Relaxed point defects in CdCaO2 (P4/mmm)

Each is one defect in a periodic cell, named by the atoms that it adds and removes. Nearby atoms may have rearranged, and its site needn't be the most stable one. Unless it was free, the lattice is the bulk crystal's, which may come from another functional.

One O vacancy (Ca16Cd16O31, charge +1, atomic moments summing to 0.5 μB), relaxed in r2SCAN:
63
Lattice="-6.7167 -6.7167 0 6.7167 -6.7167 0 0 -6.7167 9.4734" pbc="T T T"
O -1.643 -11.751 -0.001
O 0.017 -13.411 2.342
O 0.02 -10.09 2.342
O 3.34 -10.087 2.339
O -3.374 -6.697 2.338
Ca -1.679 -11.749 2.365
O -3.355 -10.068 2.353
Ca -5.037 -8.391 2.366
Ca -1.678 -8.393 2.367
Ca 1.68 -8.39 2.366
Ca 5.038 -8.394 2.367
O -0.004 -6.716 2.351
O 3.364 -6.716 2.354
Ca -1.678 -5.032 2.365
Ca 1.68 -5.035 2.358
O -0.001 -3.351 2.351
Ca 1.681 -11.752 2.471
Cd -0.004 -13.434 4.75
O -1.679 -11.751 4.734
O 1.684 -11.751 4.749
Cd -3.353 -10.067 4.718
Cd -0.003 -10.068 4.749
O -5.036 -8.392 4.734
O -1.678 -8.388 4.734
O 1.681 -8.392 4.734
O 5.038 -8.397 4.734
Cd -0.004 -6.717 4.716
Cd 3.364 -6.717 4.718
O -1.679 -5.034 4.734
O 1.677 -5.033 4.718
Cd -0.004 -3.35 4.716
Cd 3.364 -13.435 4.751
Cd 3.364 -10.068 4.751
Ca -5.039 -11.748 6.996
O 0.016 -16.803 7.128
Ca -1.679 -15.107 7.101
Ca 1.681 -15.112 7.103
O -3.377 -13.41 7.127
O 0 -13.434 7.113
O 3.361 -13.433 7.117
Ca -1.677 -11.754 7.103
Ca 5.04 -11.753 7.103
Ca 1.68 -11.748 7.109
O -3.373 -10.091 7.127
O -0.004 -10.068 7.113
O 3.365 -10.069 7.117
Ca -1.678 -8.389 7.101
Ca 1.681 -8.395 7.102
O 0.021 -6.698 7.128
Cd -0.034 -16.752 9.471
Cd 3.394 -16.752 9.47
O -5.037 -15.075 9.471
O -1.678 -15.109 9.471
O 1.679 -15.142 9.471
Cd -3.322 -13.466 9.47
Cd 0.008 -13.423 9.47
Cd 3.352 -13.423 9.47
O -1.712 -11.75 9.469
O 1.68 -11.751 9.471
Cd 0.008 -10.078 9.47
Cd 3.352 -10.078 9.471
O -1.678 -8.392 9.471
Cd -0.034 -6.749 9.471

One Ca vacancy (Ca15Cd16O32, charge -2), loosely relaxed in r2SCAN:
63
Lattice="-6.7167 -6.7167 0 6.7167 -6.7167 0 0 -6.7167 9.4734" pbc="T T T"
Cd -3.341 -10.059 0.02
Cd -0.013 -6.729 0.019
Cd 3.374 -6.729 0.021
O 1.68 -5.035 0.015
Cd -0.013 -3.342 0.019
Cd 0.054 -13.379 0.062
Cd 0.052 -10.121 0.063
Cd 3.309 -10.121 0.06
Cd -3.408 -6.663 0.058
O -0.086 -13.518 2.364
Ca -1.579 -11.746 2.364
O -3.366 -10.078 2.361
O -0.079 -9.987 2.367
O 3.439 -9.992 2.362
Ca 1.683 -8.488 2.364
Ca -1.678 -8.398 2.364
Ca 5.033 -8.4 2.366
Ca -5.034 -8.294 2.364
O -3.27 -6.797 2.361
O 0.004 -6.709 2.364
O 3.357 -6.706 2.362
Ca -1.776 -5.03 2.364
Ca 1.681 -5.037 2.362
O 0.01 -3.36 2.362
O -1.678 -15.109 4.745
O 1.681 -15.105 4.732
Cd 0.052 -13.381 4.669
Cd 3.31 -13.381 4.667
O -1.672 -11.75 4.734
O 5.033 -11.749 4.732
Cd -3.343 -10.057 4.705
Cd 0.053 -10.122 4.667
Cd 3.308 -10.122 4.664
Cd 6.703 -10.057 4.706
O -1.681 -8.39 4.743
O 1.681 -8.398 4.733
Cd -0.014 -6.727 4.707
Cd 3.374 -6.728 4.706
O 1.682 -5.035 4.708
O 1.683 -11.753 4.869
Ca -5.036 -11.749 7.048
O -0.002 -16.786 7.076
Ca -1.679 -15.109 7.102
Ca 1.68 -15.11 7.1
O -3.356 -13.432 7.079
O 0 -13.433 7.121
O 3.361 -13.433 7.126
Ca -1.678 -11.753 7.102
Ca 1.681 -11.752 7.146
Ca 5.039 -11.753 7.099
O -3.354 -10.069 7.078
O -0.001 -10.071 7.119
O 3.362 -10.071 7.125
Ca -1.677 -8.392 7.1
Ca 1.681 -8.394 7.101
O 0 -6.715 7.076
O -5.037 -11.75 9.326
O -1.67 -18.47 9.467
O -5.038 -15.105 9.469
O -1.677 -15.11 9.458
O 1.679 -15.114 9.468
O -1.682 -11.752 9.469
O -1.677 -8.393 9.458

One interstitial O atom (Ca16Cd16O33, charge -2), loosely relaxed in r2SCAN:
65
Lattice="-6.7167 -6.7167 0 6.7167 -6.7167 0 0 -6.7167 9.4734" pbc="T T T"
Cd -0.043 -9.977 0.009
Cd 3.395 -9.978 0.005
O -1.664 -8.387 0.002
O 5.022 -8.384 0.003
O 1.681 -8.273 0.006
Cd 0.009 -6.718 0.025
Cd 3.355 -6.719 0.025
O 1.681 -5.163 0.007
O -1.665 -5.048 0.002
O 5.021 -5.049 0.004
Cd -0.045 -3.457 0.009
Cd 3.394 -3.456 0.005
O -5.016 -6.719 0.924
Ca 1.68 -11.792 2.292
Ca -5.035 -8.359 2.295
Ca -1.685 -11.753 2.413
O -3.351 -10.08 2.394
O -0.012 -10.069 2.393
O 3.365 -10.07 2.394
Ca -1.678 -8.394 2.417
Ca 1.677 -8.409 2.371
Ca 5.033 -8.399 2.411
O 0.02 -6.717 2.385
O 3.336 -6.718 2.388
Ca -1.679 -5.039 2.417
Ca 1.679 -5.026 2.372
O -0.01 -3.366 2.394
O -0.2 -13.433 2.625
O -3.161 -6.717 2.652
Cd 0.01 -16.766 4.723
Cd 0.01 -10.102 4.722
Cd 3.35 -10.103 4.723
Cd -3.367 -10.048 4.723
O 1.679 -8.382 4.735
Cd 0.008 -6.718 4.734
Cd 3.348 -6.716 4.732
O 1.678 -5.051 4.736
Cd 0 -13.433 4.792
Cd 3.359 -13.433 4.805
O -1.747 -11.735 4.767
O 1.677 -11.731 4.757
O -5.04 -8.42 4.758
O -1.608 -8.42 4.771
O 4.97 -8.415 4.765
O -1.607 -5.015 4.772
O -0.033 -16.753 7.043
O -0.035 -10.115 7.042
O 3.394 -10.114 7.042
O -3.326 -10.038 7.043
Ca -1.697 -15.124 7.083
Ca 1.679 -15.125 7.124
O -3.368 -13.434 7.111
O -0.014 -13.433 7.086
O 3.373 -13.433 7.087
Ca -5.039 -11.718 7.112
Ca -1.698 -11.745 7.084
Ca 1.679 -11.741 7.124
Ca 5.06 -11.746 7.09
Ca -1.659 -8.406 7.09
Ca 1.678 -8.434 7.11
O 0.013 -6.718 7.119
O 1.671 -17.928 9.293
O 1.671 -8.942 9.29
Cd -3.256 -13.434 9.397
Cd 6.633 -13.434 9.419

One interstitial O atom (Ca16Cd16O33, charge -1, atomic moments summing to 0.9 μB), loosely relaxed in r2SCAN:
65
Lattice="-6.7167 -6.7167 0 6.7167 -6.7167 0 0 -6.7167 9.4734" pbc="T T T"
Cd -0.037 -9.989 0.019
Cd 3.395 -9.989 0.018
O -1.632 -8.416 0.01
O 4.99 -8.415 0.011
O 1.679 -8.313 0.004
Cd 0.048 -6.717 0.025
Cd 3.311 -6.717 0.024
O 1.679 -5.121 0.005
O -1.633 -5.018 0.011
O 4.99 -5.019 0.012
Cd -0.038 -3.445 0.019
Cd 3.396 -3.445 0.017
O -5.035 -6.721 0.501
Ca 1.681 -11.829 2.264
Ca -5.037 -8.323 2.264
Ca -1.69 -11.747 2.426
O -3.356 -10.069 2.411
O -0.004 -10.083 2.411
O 3.361 -10.082 2.412
Ca -1.67 -8.403 2.426
Ca 1.679 -8.416 2.388
Ca 5.028 -8.404 2.425
O 0.014 -6.717 2.391
O 3.344 -6.718 2.394
Ca -1.67 -5.031 2.426
Ca 1.68 -5.019 2.389
O -0.003 -3.353 2.411
O -0.121 -13.433 2.51
O -3.238 -6.717 2.512
O 1.68 -11.752 4.732
Cd -6.698 -10.061 4.734
Cd -3.377 -10.06 4.735
Cd 0.018 -10.091 4.735
Cd 3.341 -10.092 4.736
O -5.037 -8.399 4.731
Cd 0.003 -13.434 4.753
Cd 3.357 -13.434 4.754
O -5.038 -11.769 4.77
O -1.715 -11.745 4.764
O -1.643 -8.404 4.764
O 1.678 -8.384 4.769
O 5.002 -8.407 4.763
Cd 0.011 -6.718 4.754
Cd 3.346 -6.718 4.755
O -1.642 -5.031 4.765
O -0.012 -16.778 7.074
Ca -1.676 -15.129 7.077
Ca 1.68 -15.121 7.104
O -3.342 -13.434 7.12
O -0.007 -13.434 7.094
O 3.366 -13.433 7.095
Ca -1.676 -11.739 7.077
Ca 1.679 -11.746 7.104
Ca 5.037 -11.74 7.078
O -3.345 -10.062 7.074
O -0.013 -10.088 7.075
O 3.373 -10.089 7.075
Ca -1.682 -8.411 7.078
O -0.014 -6.718 7.123
Ca -5.038 -11.749 7.174
Ca 1.679 -8.403 7.174
O 1.679 -17.99 9.437
Cd -3.059 -13.433 9.411
Cd 6.42 -13.433 9.415
O 1.679 -8.879 9.437

One interstitial Ca atom (Ca17Cd16O32, charge +2), loosely relaxed in r2SCAN:
65
Lattice="-6.7167 -6.7167 0 6.7167 -6.7167 0 0 -6.7167 9.4734" pbc="T T T"
O -1.765 -11.555 0.017
Cd 0.013 -10.051 0.014
Cd 3.351 -10.055 0.012
O -1.584 -8.58 0.015
O 1.678 -8.403 0.027
Cd 0.178 -6.718 0.026
Cd 3.161 -6.717 0.028
O 1.677 -5.033 0.027
O -1.584 -4.856 0.015
Cd 0.013 -3.385 0.015
Cd 3.351 -3.381 0.013
O -1.766 -1.879 0.017
Ca -5.061 -6.719 0.396
O 0.074 -13.434 2.044
O -3.447 -6.717 2.032
O -0.031 -6.717 2.323
O 3.392 -6.717 2.32
Ca -1.675 -11.735 2.408
Ca -1.685 -8.413 2.405
Ca 1.68 -8.38 2.404
Ca 5.041 -8.417 2.408
Ca 1.679 -5.054 2.405
Ca -1.684 -5.022 2.405
Ca 1.681 -11.603 2.517
O -3.349 -10.095 2.488
O -0.009 -10.054 2.487
O 3.367 -10.056 2.488
Ca -5.036 -8.547 2.518
O -0.009 -3.38 2.488
O -1.662 -15.038 4.74
O -1.662 -11.83 4.74
O -1.694 -8.316 4.741
Cd -0.001 -6.717 4.728
Cd 3.361 -6.717 4.733
O -1.694 -5.118 4.741
O 1.684 -15.036 4.767
Cd 0.005 -13.434 4.82
Cd 3.356 -13.433 4.827
O 1.683 -11.832 4.767
Cd -3.349 -10.099 4.763
Cd -0.007 -10.052 4.761
Cd 3.368 -10.052 4.762
O 1.678 -8.324 4.764
O 1.679 -5.111 4.765
Cd -0.007 -3.383 4.762
O -0.003 -16.79 7.021
O -3.349 -10.074 7.023
O -0.003 -10.077 7.021
O 3.367 -10.077 7.023
Ca -1.66 -15.154 7.069
Ca 1.681 -15.128 7.122
Ca -5.036 -11.717 7.102
Ca -1.66 -11.713 7.068
Ca 1.681 -11.74 7.122
Ca 5.026 -11.711 7.068
Ca -1.691 -8.44 7.069
Ca 1.681 -8.436 7.101
O -0.023 -13.434 7.197
O 3.39 -13.434 7.207
O -3.386 -13.435 7.334
O 0.034 -6.718 7.357
Cd -2.546 -13.435 9.373
Cd 5.864 -13.434 9.377
O 1.684 -18.115 9.45
O 1.684 -8.753 9.451

One interstitial Cd atom (Ca16Cd17O32, charge +2), loosely relaxed in r2SCAN:
65
Lattice="-6.7167 -6.7167 0 6.7167 -6.7167 0 0 -6.7167 9.4734" pbc="T T T"
O -1.749 -11.607 0.013
O 1.676 -11.465 0.002
Cd -0.002 -10.057 0.016
Cd 3.357 -10.052 0.016
O -1.62 -8.562 0.015
O 1.68 -8.426 0.031
Cd 0.176 -6.717 0.034
Cd 3.205 -6.719 0.03
O 1.682 -5.009 0.03
O -1.621 -4.874 0.014
Cd -0.005 -3.379 0.017
Cd 3.357 -3.384 0.017
O 1.677 -1.972 0.003
O -1.75 -1.827 0.014
Cd -5.007 -6.716 0.552
O 0.064 -13.432 2.165
O -3.414 -6.714 2.183
O -0.03 -6.72 2.317
O 3.387 -6.718 2.324
Ca -1.67 -11.739 2.397
Ca -1.697 -8.412 2.399
Ca 1.68 -8.374 2.407
Ca 5.05 -8.412 2.397
Ca 1.678 -5.067 2.406
Ca -1.691 -5.022 2.397
O -3.358 -10.106 2.472
O -0.011 -10.044 2.471
O 3.365 -10.046 2.475
O -0.005 -3.389 2.47
Ca 1.676 -11.59 2.557
Ca -5.041 -8.554 2.56
O -1.646 -15.054 4.734
Cd -3.35 -13.434 4.744
O -1.646 -11.814 4.733
O -1.711 -8.338 4.737
Cd -0.01 -6.717 4.745
O -1.711 -5.097 4.735
O 1.676 -15.059 4.801
Cd 0.011 -13.435 4.794
Cd 3.345 -13.435 4.79
O 1.676 -11.809 4.798
Cd -3.351 -10.114 4.766
Cd -0.01 -10.034 4.767
Cd 3.366 -10.036 4.766
O 1.676 -8.336 4.76
O 1.676 -5.097 4.76
Cd -0.01 -3.4 4.766
O 0.001 -16.809 7.047
O -3.36 -10.089 7.043
O -0.001 -10.059 7.046
O 3.358 -10.062 7.042
Ca -1.645 -15.161 7.052
Ca 1.677 -15.133 7.132
Ca -5.037 -11.751 7.112
Ca -1.647 -11.706 7.052
Ca 1.677 -11.734 7.129
Ca 5.004 -11.716 7.058
Ca -1.713 -8.435 7.062
Ca 1.678 -8.402 7.113
O -3.338 -13.435 7.189
O -0.023 -13.433 7.218
O 3.369 -13.433 7.206
O -0.019 -6.717 7.192
Cd -2.615 -13.433 9.283
Cd 6.021 -13.436 9.302

O in place of one Ca atom (Ca15Cd16O33, charge -2), loosely relaxed in r2SCAN:
64
Lattice="-6.7167 -6.7167 0 6.7167 -6.7167 0 0 -6.7167 9.4734" pbc="T T T"
Cd -0.039 -6.757 0.033
Cd 3.355 -6.768 0.036
O 1.662 -5.056 0.039
O 5.025 -5.051 0.001
Cd -0.052 -3.362 0.036
Cd 0.041 -13.395 0.062
Cd -3.363 -10.081 0.05
Cd 0.037 -10.146 0.068
Cd -3.428 -6.685 0.065
O 3.591 -9.849 1.91
O -0.046 -13.486 2.372
Ca -1.599 -11.766 2.37
O -3.382 -10.107 2.363
O -0.135 -10.004 2.356
Ca 1.672 -8.563 2.368
Ca -1.692 -8.404 2.368
Ca -5.034 -8.318 2.363
Ca 5.111 -8.318 2.379
O -3.283 -6.843 2.353
O -0.014 -6.73 2.363
O 3.337 -6.739 2.371
Ca 1.653 -5.062 2.369
Ca -1.843 -5.042 2.371
O -0.018 -3.372 2.373
O 2.767 -10.659 2.851
Cd 3.275 -13.364 4.643
Cd 0.066 -10.158 4.648
O 1.661 -15.124 4.73
Cd 0.035 -13.395 4.674
O -1.694 -11.773 4.734
Cd -3.355 -10.07 4.675
O -1.7 -8.419 4.745
O 4.998 -8.435 4.738
Cd -0.039 -6.755 4.694
Cd 3.344 -6.74 4.703
O 1.669 -5.045 4.701
Cd -0.025 -3.372 4.704
O 1.653 -8.396 4.752
O -1.682 -5.064 4.754
Cd 3.314 -10.116 4.916
O 1.623 -11.81 4.968
Ca -5.075 -11.789 7.007
O -3.371 -10.092 7.027
O -0.021 -16.804 7.069
Ca -1.693 -15.123 7.123
Ca 1.651 -15.111 7.075
O -3.373 -13.452 7.072
O -0.03 -13.468 7.127
O 3.347 -13.457 7.139
Ca -1.671 -11.789 7.075
Ca 5.029 -11.786 7.125
O -0.02 -10.09 7.139
Ca -1.681 -8.403 7.077
Ca 1.642 -8.399 7.123
O -0.022 -6.735 7.068
Ca 1.648 -11.79 7.202
O 3.339 -10.091 7.17
O -5.064 -11.782 9.275
Cd -3.438 -10.157 9.263
O 1.639 -15.13 9.445
O -1.695 -11.795 9.446
O -1.654 -8.371 9.442
O -1.704 -15.14 9.455
O 1.664 -8.412 9.471

O in place of one Ca atom (Ca15Cd16O33, charge -4), loosely relaxed in r2SCAN:
64
Lattice="-6.7167 -6.7167 0 6.7167 -6.7167 0 0 -6.7167 9.4734" pbc="T T T"
O 1.681 -4.991 0.041
Cd -0.002 -6.779 0.079
Cd 3.366 -6.778 0.091
O -0.239 -9.951 2.144
O 3.591 -9.962 2.191
O -0.063 -13.509 2.264
Ca -1.579 -11.718 2.279
O -3.367 -10.108 2.304
Ca -5.037 -8.352 2.3
Ca -1.714 -8.382 2.294
Ca 5.072 -8.381 2.321
O -3.295 -6.79 2.271
O -0.032 -6.708 2.333
O 3.398 -6.7 2.337
Ca -1.772 -5.009 2.285
O 0.013 -3.394 2.309
Ca 1.681 -5.082 2.354
Ca 1.671 -8.853 2.456
O 1.628 -10.96 3.985
Cd 0.073 -13.218 4.422
Cd -3.331 -6.629 4.457
O -5.029 -8.726 4.563
O -1.672 -15.089 4.712
O -1.696 -11.742 4.698
Cd -3.34 -10.102 4.665
Cd -0.065 -9.987 4.722
Cd 3.389 -10.043 4.688
O -1.688 -8.361 4.713
O 1.683 -8.206 4.743
Cd 0.007 -6.695 4.676
Cd 3.378 -6.71 4.675
O 1.684 -5.071 4.682
O -1.655 -5.029 4.698
Cd -0.023 -3.364 4.667
O 1.725 -13.092 5.617
Ca 1.684 -14.937 6.926
O -3.369 -13.398 7.049
Ca -5.034 -11.688 6.999
O -0.016 -16.753 7.059
Ca -1.673 -15.069 7.086
Ca -1.672 -11.758 7.099
Ca 5.031 -11.756 7.095
O -0.001 -10.053 7.078
O 3.359 -10.057 7.067
O -3.336 -10.038 7.058
Ca -1.681 -8.357 7.113
Ca 1.686 -8.359 7.061
O 0.014 -6.685 7.05
Ca 1.679 -11.729 7.212
O -0.139 -13.419 7.376
O 3.513 -13.427 7.394
O -5.032 -11.753 9.261
O -1.651 -18.438 9.426
Cd 0.048 -16.804 9.421
Cd 3.318 -16.803 9.443
O -1.799 -15.089 9.415
O -1.705 -11.718 9.432
O -1.563 -8.386 9.436
O 1.68 -8.394 9.407
Cd 0.058 -20.075 9.461
Cd -3.341 -16.791 9.46
O 1.685 -15.147 9.468
Cd -3.414 -13.358 9.463
Cd -0.01 -10.075 9.469

O in place of one Ca atom (Ca15Cd16O33, charge -1, atomic moments summing to 0.9 μB), loosely relaxed in r2SCAN:
64
Lattice="-6.7167 -6.7167 0 6.7167 -6.7167 0 0 -6.7167 9.4734" pbc="T T T"
Cd -0.037 -6.754 0.024
Cd 3.357 -6.757 0.029
O 1.66 -5.059 0.04
O 5.035 -5.06 0.001
Cd -0.04 -3.362 0.029
O 1.656 -1.683 0.001
Cd 0.051 -13.384 0.06
Cd -3.36 -10.078 0.052
Cd 0.041 -10.141 0.058
Cd -3.422 -6.679 0.057
O 3.536 -9.898 1.952
O -0.067 -13.502 2.374
Ca -1.6 -11.759 2.362
O -3.382 -10.101 2.366
O -0.113 -10.004 2.355
Ca 1.639 -8.507 2.366
Ca -1.693 -8.411 2.364
Ca -5.04 -8.319 2.361
Ca 5.098 -8.335 2.373
O -3.286 -6.832 2.356
O -0.011 -6.728 2.366
O 3.338 -6.748 2.372
Ca -1.793 -5.079 2.364
Ca 1.66 -5.055 2.366
O -0.033 -3.378 2.374
O 2.743 -10.68 2.853
O 1.652 -15.109 4.725
Cd 0.049 -13.385 4.674
Cd 3.288 -13.383 4.655
O -1.675 -11.784 4.725
O 5.007 -11.767 4.744
Cd -3.356 -10.072 4.675
Cd 0.049 -10.142 4.659
O 4.958 -8.472 4.729
O -1.694 -8.412 4.74
O 1.666 -8.422 4.745
Cd -0.036 -6.751 4.706
Cd 3.348 -6.744 4.709
O 1.663 -5.055 4.698
Cd -0.029 -3.367 4.708
Cd 3.305 -10.127 4.945
O 1.653 -11.778 4.951
Ca -5.067 -11.784 7.015
O -3.371 -10.09 6.998
O -0.02 -16.803 7.067
Ca -1.69 -15.123 7.121
Ca 1.652 -15.111 7.072
O -3.369 -13.453 7.069
O -0.028 -13.463 7.117
O 3.348 -13.453 7.135
Ca -1.677 -11.782 7.073
Ca 5.036 -11.787 7.127
O -0.018 -10.087 7.134
Ca -1.683 -8.401 7.078
Ca 1.647 -8.398 7.127
O -0.018 -6.734 7.075
Ca 1.647 -11.789 7.206
O 3.34 -10.093 7.188
Cd -3.415 -10.133 9.236
O -5.037 -11.756 9.294
O -1.699 -15.13 9.456
O 1.661 -15.141 9.451
O -1.704 -11.773 9.451
O -1.696 -8.416 9.454

O in place of one Ca atom (Ca15Cd16O33, charge -3, atomic moments summing to 0.9 μB), loosely relaxed in r2SCAN:
64
Lattice="-6.7167 -6.7167 0 6.7167 -6.7167 0 0 -6.7167 9.4734" pbc="T T T"
Cd -0.009 -6.709 0.007
Cd 3.375 -6.708 0.012
O -0.083 -13.502 2.295
Ca -1.569 -11.715 2.282
O -3.337 -10.086 2.281
O -0.085 -9.962 2.3
O 3.45 -9.962 2.297
Ca 1.681 -8.493 2.313
Ca -1.678 -8.389 2.273
Ca 5.044 -8.389 2.274
Ca -5.036 -8.304 2.339
O -3.269 -6.785 2.287
O -0.003 -6.688 2.302
O 3.368 -6.689 2.302
Ca -1.78 -4.996 2.278
Ca 1.683 -5.014 2.316
O -0.014 -3.371 2.281
Cd -0.166 -13.398 4.517
Cd -3.184 -6.679 4.504
Cd -0.056 -9.985 4.621
Cd 3.419 -9.985 4.617
O -5.036 -8.796 4.595
O -1.704 -11.732 4.687
Cd -3.326 -10.12 4.662
O -1.661 -8.366 4.704
O 5.022 -8.366 4.705
O 1.682 -8.3 4.673
Cd 0.024 -6.705 4.675
Cd 3.341 -6.705 4.676
O 1.683 -5.109 4.663
O -1.65 -5.015 4.685
Cd -0.028 -3.404 4.664
O 1.682 -11.175 4.849
O 1.689 -13.217 5.373
Ca 1.688 -14.983 6.933
O -0.001 -16.747 7.049
O -3.37 -13.409 7.042
Ca -5.04 -11.705 7.014
Ca 1.687 -8.4 7.048
O 0.016 -6.7 7.038
Ca -1.682 -15.085 7.106
Ca 1.679 -11.754 7.075
Ca -1.68 -11.726 7.095
Ca 5.052 -11.727 7.095
O -3.353 -10.038 7.052
O -0.028 -10.034 7.12
O 3.389 -10.043 7.124
Ca -1.683 -8.365 7.106
O -0.125 -13.407 7.272
O 3.488 -13.399 7.282
O -5.036 -11.742 9.285
O -1.613 -18.429 9.44
Cd -3.35 -16.772 9.438
O -5.036 -15.075 9.428
O -1.711 -15.103 9.433
O 1.681 -15.117 9.413
O -1.736 -11.713 9.438
Cd -0.002 -10.054 9.436
O -1.636 -8.382 9.434
Cd 0.068 -16.802 9.456
Cd 3.296 -16.802 9.456
Cd -6.654 -13.368 9.464
Cd -3.416 -13.368 9.461
O 1.681 -11.712 9.457

O in place of one Ca atom (Ca15Cd16O33, charge +1, atomic moments summing to 0.9 μB), loosely relaxed in r2SCAN:
64
Lattice="-6.7167 -6.7167 0 6.7167 -6.7167 0 0 -6.7167 9.4734" pbc="T T T"
Cd 0.05 -13.38 0.039
O -1.68 -11.731 0.006
Cd 3.309 -10.121 0.034
Cd -3.345 -10.048 0.025
O -5.032 -8.379 0.006
O 1.657 -8.386 0.005
O -1.786 -8.282 0.01
Cd -0.022 -6.724 0.026
Cd 3.375 -6.729 0.043
O -1.689 -5.041 0.006
O 1.67 -5.024 0.007
Cd -0.016 -3.337 0.005
Cd 0.07 -10.14 0.068
O -0.133 -9.935 2.349
Ca 5.014 -8.369 2.341
O -0.1 -13.52 2.371
Ca -1.599 -11.722 2.365
O -3.383 -10.016 2.384
O 3.448 -9.971 2.358
Ca 1.653 -8.469 2.364
Ca -5.113 -8.384 2.372
Ca -1.699 -8.371 2.354
O -0.053 -6.687 2.391
O 3.344 -6.697 2.386
Ca -1.686 -4.957 2.372
Ca 1.682 -5.034 2.359
O -0.005 -3.349 2.378
O -3.592 -6.479 2.574
O 2.108 -12.159 2.768
O 1.887 -11.96 4.156
Cd 0.006 -16.792 4.75
O 1.678 -15.074 4.742
Cd -0.041 -13.484 4.702
O -1.586 -11.735 4.725
O 4.997 -11.745 4.741
Cd -3.363 -10.082 4.719
Cd -0.037 -10.033 4.665
Cd 3.414 -10.031 4.705
O 1.671 -8.491 4.723
O -1.688 -8.381 4.724
O 5.042 -8.4 4.735
Cd 0.014 -6.705 4.721
Cd 3.358 -6.709 4.698
O 1.678 -5.029 4.705
Cd -3.256 -6.818 4.933
O -3.353 -13.431 7.005
Ca -5.042 -11.742 7.048
O -0.012 -16.774 7.121
Ca -1.678 -15.108 7.112
Ca 1.669 -15.126 7.127
O 0.026 -13.406 7.057
Ca -1.673 -11.743 7.085
Ca 5.057 -11.739 7.129
O -3.347 -10.062 7.068
O 0.033 -10.1 7.051
O 3.338 -10.093 7.066
Ca -1.654 -8.413 7.136
Ca 1.676 -8.394 7.085
O -0.005 -6.72 7.059
O 3.345 -13.415 7.153
Ca 1.682 -11.75 7.22
O -5.01 -11.781 9.343
Cd -3.413 -13.376 9.357
O -1.67 -8.392 9.456

O in place of one Cd atom (Ca16Cd15O33, charge -2), loosely relaxed in r2SCAN:
64
Lattice="-6.7167 -6.7167 0 6.7167 -6.7167 0 0 -6.7167 9.4734" pbc="T T T"
O 1.803 -11.625 0.037
Cd -0.011 -10.146 0.027
Cd 3.342 -10.083 0.041
O -4.9 -8.538 0.049
O -1.655 -8.362 0.005
O 1.643 -8.37 0.005
Cd -3.434 -6.722 0.027
Cd 3.447 -6.72 0.016
O -1.657 -5.064 0.005
O 1.642 -5.07 0.002
Cd 3.349 -3.363 0.01
Cd -0.014 -3.264 0.019
O -1.825 -11.607 0.05
O 4.873 -8.552 0.053
Ca -1.712 -8.42 2.345
O -0.011 -6.72 2.319
Ca 1.689 -5.019 2.349
Ca -1.659 -11.794 2.355
Ca 1.63 -11.795 2.353
O -3.368 -10.078 2.442
O -0.011 -10.075 2.392
Ca -5.087 -8.368 2.354
Ca 1.691 -8.419 2.356
Ca 5.059 -8.366 2.361
O -3.366 -6.72 2.39
O 3.343 -6.721 2.391
Ca -1.709 -5.019 2.356
O -0.013 -3.365 2.393
O 3.343 -10.082 2.454
O -0.012 -13.438 2.551
Cd -0.026 -6.736 4.521
Cd -3.368 -10.078 4.734
O -1.682 -8.392 4.735
O 1.66 -8.396 4.743
O -1.685 -5.051 4.743
O 1.666 -5.045 4.733
Cd -0.014 -13.441 4.775
Cd 3.35 -13.431 4.756
O 1.678 -11.751 4.76
O -1.703 -11.748 4.763
Cd -0.003 -10.078 4.757
Cd 3.348 -10.08 4.765
Cd 6.705 -10.098 4.769
O -5.036 -8.414 4.763
O 5.016 -8.411 4.764
Cd 3.328 -6.723 4.769
O 0.189 -6.537 6.672
O 0.001 -16.792 7.136
Ca -1.704 -15.134 7.128
Ca 1.671 -15.102 7.127
O -3.36 -13.428 7.139
O -0.005 -13.432 7.076
O 3.354 -13.433 7.115
Ca -1.676 -11.755 7.127
Ca 1.694 -11.733 7.127
O -3.355 -10.066 7.059
O -0.006 -10.07 7.117
O 3.352 -10.075 7.071
Ca 5.099 -11.82 7.208
Ca -4.988 -11.701 7.188
Ca -1.708 -8.417 7.15
Ca 1.612 -8.333 7.211
O -0.251 -6.94 8.055
Cd -0.004 -13.431 9.452

O in place of one Cd atom (Ca16Cd15O33, charge -4), loosely relaxed in r2SCAN:
64
Lattice="-6.7167 -6.7167 0 6.7167 -6.7167 0 0 -6.7167 9.4734" pbc="T T T"
O 4.984 -8.436 0
Cd -0.004 -6.711 0.01
O -1.5 -5.046 0.004
O 1.489 -5.045 0.008
Cd -3.176 -3.293 0.001
Cd -0.002 -3.269 0.006
Cd 3.174 -3.292 0.001
O -0.017 -11.992 0.331
Ca -1.544 -11.86 2.004
Ca 1.53 -11.861 2.012
O -3.37 -10.08 2.417
O 3.366 -10.075 2.42
Ca -5.075 -8.376 2.365
Ca -1.691 -8.446 2.41
Ca 1.686 -8.447 2.411
Ca 5.07 -8.375 2.365
O -3.348 -6.761 2.391
O 3.341 -6.758 2.392
O -0.003 -6.738 2.409
Ca -1.719 -5.05 2.36
Ca 1.708 -5.049 2.358
O -0.003 -3.384 2.401
O -0.002 -10.022 2.485
O -0.001 -13.546 2.633
Cd -3.344 -13.429 4.72
Cd 3.341 -13.429 4.717
Cd -3.342 -10.128 4.726
Cd -0.002 -10.134 4.726
Cd 3.341 -10.128 4.725
O -5.022 -8.452 4.744
O -1.701 -8.409 4.739
O 1.698 -8.406 4.739
O 5.022 -8.448 4.746
Cd -0.001 -6.721 4.709
O -1.685 -5.052 4.749
O 1.685 -5.051 4.748
Cd -0.001 -3.403 4.746
Cd -0.001 -13.428 4.786
O -1.691 -11.775 4.755
O 1.686 -11.775 4.753
O 0.001 -6.763 6.91
O 3.338 -13.485 7.045
O -3.338 -10.068 7.032
O 3.339 -10.065 7.027
O 0.002 -16.792 7.063
Ca -1.697 -15.161 7.065
Ca 1.697 -15.161 7.062
O -3.336 -13.48 7.051
O 0.002 -13.467 7.075
Ca -1.705 -11.761 7.122
Ca 1.712 -11.763 7.126
O 0.002 -10.087 7.069
Ca -1.643 -8.371 7.114
Ca 1.644 -8.369 7.113
Ca -5.111 -11.834 7.319
Ca 5.114 -11.835 7.324
Cd 0.004 -16.694 9.448
O -4.306 -11.712 9.394
O 4.285 -11.717 9.38
O -4.987 -15.151 9.472
O -1.638 -15.105 9.469
O 1.634 -15.104 9.469
Cd -3.271 -13.538 9.467
Cd 3.263 -13.542 9.467
